Relaxed crystal structures

CaYIn (P63/mmc), relaxed in r2SCAN:
{"group": "P6_3/mmc", "cell": {"a": 5.407, "c": 6.909}, "sites": [["Ca", "2a", 0, 0, 0], ["Y", "2c", "1/3", "2/3", 0.25], ["In", "2d", "1/3", "2/3", 0.75]]}

ScMgTl (P63/mmc), relaxed in r2SCAN:
{"group": "P6_3/mmc", "cell": {"a": 5.001, "c": 6.166}, "sites": [["Sc", "2c", "1/3", "2/3", 0.25], ["Mg", "2a", 0, 0, 0], ["Tl", "2d", "1/3", "2/3", 0.75]]}

CaScTl (P63/mmc), relaxed in r2SCAN:
{"group": "P6_3/mmc", "cell": {"a": 5.14, "c": 6.914}, "sites": [["Ca", "2a", 0, 0, 0], ["Sc", "2c", "1/3", "2/3", 0.25], ["Tl", "2d", "1/3", "2/3", 0.75]]}

CaScTl (Pnma), no spin, relaxed in r2SCAN:
{"group": "Pnma", "cell": {"a": 7.886, "b": 4.907, "c": 8.624}, "sites": [["Ca", "4c", 0.0141, 0.25, 0.6863], ["Sc", "4c", 0.153, 0.25, 0.0762], ["Tl", "4c", 0.7788, 0.25, 0.1007]]}

YMgTl (P63/mmc), relaxed in r2SCAN:
{"group": "P6_3/mmc", "cell": {"a": 5.226, "c": 6.396}, "sites": [["Mg", "2a", 0, 0, 0], ["Y", "2c", "1/3", "2/3", 0.25], ["Tl", "2d", "1/3", "2/3", 0.75]]}

YMgIn (P63/mmc), relaxed in r2SCAN:
{"group": "P6_3/mmc", "cell": {"a": 5.213, "c": 6.364}, "sites": [["Mg", "2a", 0, 0, 0], ["Y", "2c", "1/3", "2/3", 0.25], ["In", "2d", "1/3", "2/3", 0.75]]}

CaScIn (P63/mmc), relaxed in r2SCAN:
{"group": "P6_3/mmc", "cell": {"a": 5.185, "c": 6.848}, "sites": [["Ca", "2a", 0, 0, 0], ["Sc", "2c", "1/3", "2/3", 0.25], ["In", "2d", "1/3", "2/3", 0.75]]}

CaYTl (P63/mmc), relaxed in r2SCAN:
{"group": "P6_3/mmc", "cell": {"a": 5.375, "c": 6.948}, "sites": [["Ca", "2a", 0, 0, 0], ["Y", "2c", "1/3", "2/3", 0.25], ["Tl", "2d", "1/3", "2/3", 0.75]]}
